Relaxed surfaces of NiGeO3 (R3c)

Miller indices refer to the conventional cell with roughly a = 5.0 Å, c = 13.2 Å. A slab's termination, or an adsorbate's site, needn't be the most stable one. Unless it was free, the lattice is the bulk crystal's, which may come from another functional.

A (10-14) slab (16 Ge, 16 Ni and 48 O atoms), relaxed in r2SCAN+U with the first 36 atoms held:
80
Lattice="7.24 0 0 0 9.9625 0 0 0 24.4596" pbc="T T F"
O 1.858 0.873 10.266
O 5.478 4.108 10.266
O 1.858 5.855 10.266
O 5.478 9.089 10.266
Ni 0.023 0 10.65
Ni 3.643 0 10.65
Ni 0.023 4.981 10.65
Ni 3.643 4.981 10.65
Ge 1.494 2.491 11.093
Ge 5.114 2.491 11.093
Ge 1.494 7.472 11.093
Ge 5.114 7.472 11.093
O 6.845 1.867 11.311
O 3.225 3.114 11.311
O 6.845 6.848 11.311
O 3.225 8.096 11.311
O 4.427 0.993 12.23
O 0.807 3.988 12.23
O 4.427 5.975 12.23
O 0.807 8.969 12.23
O 1.665 1.617 12.886
O 5.285 3.364 12.886
O 1.665 6.599 12.886
O 5.285 8.345 12.886
Ni 3.45 2.491 13.27
Ni 7.07 2.491 13.27
Ni 3.45 7.472 13.27
Ni 7.07 7.472 13.27
Ge 1.302 0 13.713
Ge 4.922 0 13.713
Ge 1.302 4.981 13.713
Ge 4.922 4.981 13.713
O 6.652 0.624 13.931
O 3.032 4.357 13.931
O 6.652 5.605 13.931
O 3.032 9.339 13.931
O 1.31 3.968 7.022
O 4.927 5.994 7.022
O 2.072 1.447 7.546
O 5.692 8.515 7.547
O 5.577 3.196 7.644
O 1.957 6.767 7.645
Ni 0.3 2.581 7.868
Ni 3.676 2.577 7.939
Ni 0.057 7.387 7.94
Ni 3.92 7.381 7.868
Ge 5.354 4.854 8.24
Ge 1.734 5.108 8.24
Ge 1.745 0.108 8.606
O 7.04 0.673 8.62
O 3.42 9.289 8.62
Ge 5.365 9.855 8.606
O 3.418 4.374 8.707
O 7.038 5.589 8.706
O 4.583 1.447 9.539
O 0.963 8.516 9.539
O 0.966 3.403 9.668
O 4.586 6.56 9.668
O 4.331 1.493 14.817
O 0.711 8.469 14.817
O 0.517 3.608 14.867
O 4.137 6.355 14.867
O 1.573 0.889 15.549
O 5.193 9.073 15.549
O 5.001 4.012 15.841
O 1.381 5.951 15.841
Ni 3.382 0.109 16.031
Ni 3.113 4.825 15.957
Ni 6.733 5.137 15.957
Ni 7.002 9.854 16.031
Ge 1.107 2.499 16.163
Ge 4.727 7.463 16.163
Ge 5.004 2.286 16.35
Ge 1.384 7.677 16.35
O 6.739 1.919 16.736
O 3.119 8.044 16.736
O 2.255 3.432 16.985
O 5.875 6.53 16.985
O 4.135 1.297 17.422
O 0.515 8.666 17.422

A (11-20) slab (10 Ge, 10 Ni and 30 O atoms), relaxed in r2SCAN+U:
50
Lattice="5.254 0 0 0.5312 7.2205 0 0 0 25.9294" pbc="T T F"
O 1.149 0.886 6.979
O 3.581 5.408 7.117
O 4.812 3.196 7.369
Ni 2.933 3.627 7.921
Ni 3.138 7.205 7.891
Ge 5.211 1.56 7.998
Ge 5.026 5.102 8.112
O 5.097 6.909 8.579
O 3.141 1.816 8.783
O 1.352 4.539 8.862
O 3.986 4.477 9.554
O 0.571 1.839 9.681
O 2.507 6.866 9.828
Ge 2.359 1.538 10.418
Ni 0.031 0.034 10.46
Ni 0.306 3.631 10.497
Ge 2.57 5.153 10.505
O 2.227 3.286 11.089
O 0.806 5.442 11.327
O 3.768 0.935 11.452
O 1.141 0.918 11.98
O 3.442 5.453 12.105
O 4.861 3.277 12.349
Ni 2.656 0.04 12.96
Ge 4.958 1.528 12.952
Ni 2.922 3.65 12.969
Ge 5.224 5.138 12.977
O 5.127 6.887 13.58
O 3.177 1.842 13.824
O 1.407 4.529 13.949
O 4.034 4.545 14.477
O 0.54 1.832 14.601
O 2.493 6.896 14.84
Ni 0.04 0.021 15.432
Ge 2.304 1.543 15.424
Ni 0.296 3.644 15.469
Ge 2.625 5.148 15.511
O 2.241 3.256 16.101
O 0.836 5.449 16.247
O 3.72 0.867 16.375
O 1.087 0.929 17.066
O 3.406 5.427 17.145
O 4.832 3.299 17.35
Ge 4.761 1.492 17.817
Ge 5.478 5.17 17.932
Ni 2.668 0.016 18.007
Ni 2.874 3.595 18.038
O 5.077 6.806 18.56
O 3.316 1.798 18.812
O 1.416 4.496 18.951

A (10-14) slab (8 Ge, 8 Ni and 24 O atoms), relaxed in r2SCAN+U with the first 16 atoms held:
40
Lattice="4.9813 0 0 0 7.24 0 0 0 23.5409" pbc="T T F"
O 4.108 1.858 10.266
O 0.873 5.478 10.266
Ni 0 0.023 10.65
Ni 0 3.643 10.65
Ge 2.491 1.494 11.093
Ge 2.491 5.114 11.093
O 1.867 3.225 11.311
O 3.114 6.845 11.311
O 0.993 0.807 12.23
O 3.988 4.427 12.23
O 3.364 1.665 12.886
O 1.617 5.285 12.886
Ni 2.491 3.45 13.27
Ni 2.491 7.07 13.27
Ge 0 1.302 13.713
Ge 0 4.922 13.713
O 0.92 1.13 7.074
O 4.063 4.749 7.075
O 3.304 2.091 7.707
O 1.68 5.711 7.708
Ni 2.383 0.316 7.913
Ni 2.6 3.935 7.914
Ge 4.868 1.753 8.445
Ge 0.116 5.374 8.445
O 0.687 3.423 8.645
O 4.296 7.043 8.644
O 1.494 0.978 9.657
O 3.487 4.597 9.658
O 0.629 3.049 14.011
O 4.298 6.638 14.021
O 3.519 4.135 14.844
O 1.389 0.661 14.915
O 0.826 5.144 15.55
O 4.049 1.491 15.769
Ni 0.058 3.233 15.913
Ni 4.849 6.868 15.94
Ge 2.472 4.731 16.163
Ge 2.344 1.244 16.57
O 1.875 3.159 16.803
O 3.367 5.945 16.95

A (01-15) slab (10 Ge, 10 Ni and 30 O atoms), relaxed in r2SCAN+U with the first 18 atoms held:
50
Lattice="4.9813 0 0 2.4906 8.4278 0 0 0 25.0057" pbc="T T F"
Ni 4.981 0.848 10.767
Ge 2.491 5.958 10.854
O 6.478 7.52 10.928
O 5.605 2.756 11.264
O 4.108 6.598 11.491
Ni 2.491 3.221 11.892
Ge 4.981 8.331 11.979
O 3.484 1.466 12.053
O 1.867 5.13 12.389
O 0.873 0.544 12.617
Ni 4.981 5.595 13.017
Ge 4.981 2.277 13.104
O 3.988 3.839 13.178
O 5.605 7.504 13.514
O 1.617 2.917 13.742
Ni 2.491 7.969 14.142
Ge 2.491 4.651 14.23
O 3.484 6.213 14.304
O 2.421 5.876 6.664
O 0.964 0.349 7.401
Ni 5.197 2.171 7.543
Ge 2.516 7.294 7.604
O 2.042 2.579 7.988
O 5.831 7.868 8.025
O 4.636 3.937 8.059
Ni 2.74 4.55 8.095
Ge 2.616 1.02 8.581
O 3.154 6.42 9.09
O 4.212 1.704 9.208
Ni 4.999 6.879 9.658
Ge 4.899 3.749 9.831
O 6.008 5.173 9.856
O 1.867 0.395 10.111
O 3.299 4.225 10.412
O 4.36 1.432 14.643
O 5.883 5.252 14.919
Ni 2.511 1.823 15.155
O 1.497 0.175 15.425
Ge 4.943 7.031 15.411
O 3.238 3.793 15.694
O 6.579 7.639 16.015
Ni 5.094 4.431 16.55
Ge 4.961 0.884 16.649
O 0.906 2.564 16.6
O 4.374 6.175 16.88
O 3.387 1.755 17.309
Ge 2.455 3.237 17.252
Ni 2.597 6.648 17.563
O 1.857 4.721 17.903
O 0.453 0.026 18.063

A (11-26) slab (14 Ge, 14 Ni and 42 O atoms), relaxed in r2SCAN+U with the first 30 atoms held:
70
Lattice="7.24 0 0 -3.4272 7.9179 0 0 0 24.6918" pbc="T T F"
O 5.005 0.675 10.286
O 3.803 2.981 10.452
Ni 0.601 4.961 10.457
Ni 4.221 4.961 10.457
O 2.436 5.912 10.531
O 0.183 1.803 10.864
Ge 2.073 2.464 10.864
Ge 5.693 2.464 10.864
O -2.042 6.718 10.944
O -1.184 4.264 11.109
O 1.578 3.892 11.935
Ni 0.601 0.26 12.106
Ni 4.221 0.26 12.106
O 0.376 6.198 12.1
O 2.436 1.212 12.179
O 3.996 5.02 12.513
Ge -1.355 5.681 12.512
Ge 2.265 5.681 12.512
O 5.198 2.017 12.592
O 2.629 7.481 12.757
O -1.849 7.11 13.583
O 0.376 1.497 13.748
Ni 0.794 3.477 13.754
Ni 4.414 3.477 13.754
O -0.991 4.429 13.827
O 3.996 0.32 14.161
Ge 2.265 0.981 14.16
Ge 5.885 0.981 14.16
O 1.771 5.235 14.24
O 2.629 2.78 14.405
O -0.696 4.621 6.624
O 1.176 2.426 6.941
O 2.201 5.442 7.249
Ni 0.25 6.319 7.158
Ni 3.962 6.468 7.233
O 3.857 3.149 7.344
O -1.497 7.264 7.345
Ge 2.12 3.702 7.537
O 4.812 0.013 7.697
Ge 5.444 3.96 7.718
Ni 4.074 1.606 8.689
Ni 0.483 1.771 8.676
O 4.797 5.32 8.674
O 3.757 7.66 8.819
O 5.92 2.666 8.88
O 0.153 6.368 9.225
Ge -1.542 7.176 9.156
Ge 2.014 7.221 9.219
O 1.492 3.523 9.321
O 2.276 1.041 9.476
Ni -2.661 6.572 15.204
O 5.368 2.339 15.293
Ni 1.043 6.65 15.403
O 2.848 7.587 15.437
O 4.19 4.677 15.481
O 1.616 0.503 15.825
O 0.601 3.582 15.829
Ge -1.2 4.123 15.835
Ge 2.471 4.065 15.936
O -0.775 5.973 16.002
O 2.089 5.759 17.002
Ge -1.092 7.4 17.096
Ni 4.576 2.031 17.308
O 2.68 2.906 17.255
Ge 2.966 7.305 17.285
Ni 0.389 2.466 17.417
O 3.87 0.097 17.509
O -1.333 3.552 17.519
O -2.605 6.845 17.829
O 6.307 1.017 17.877
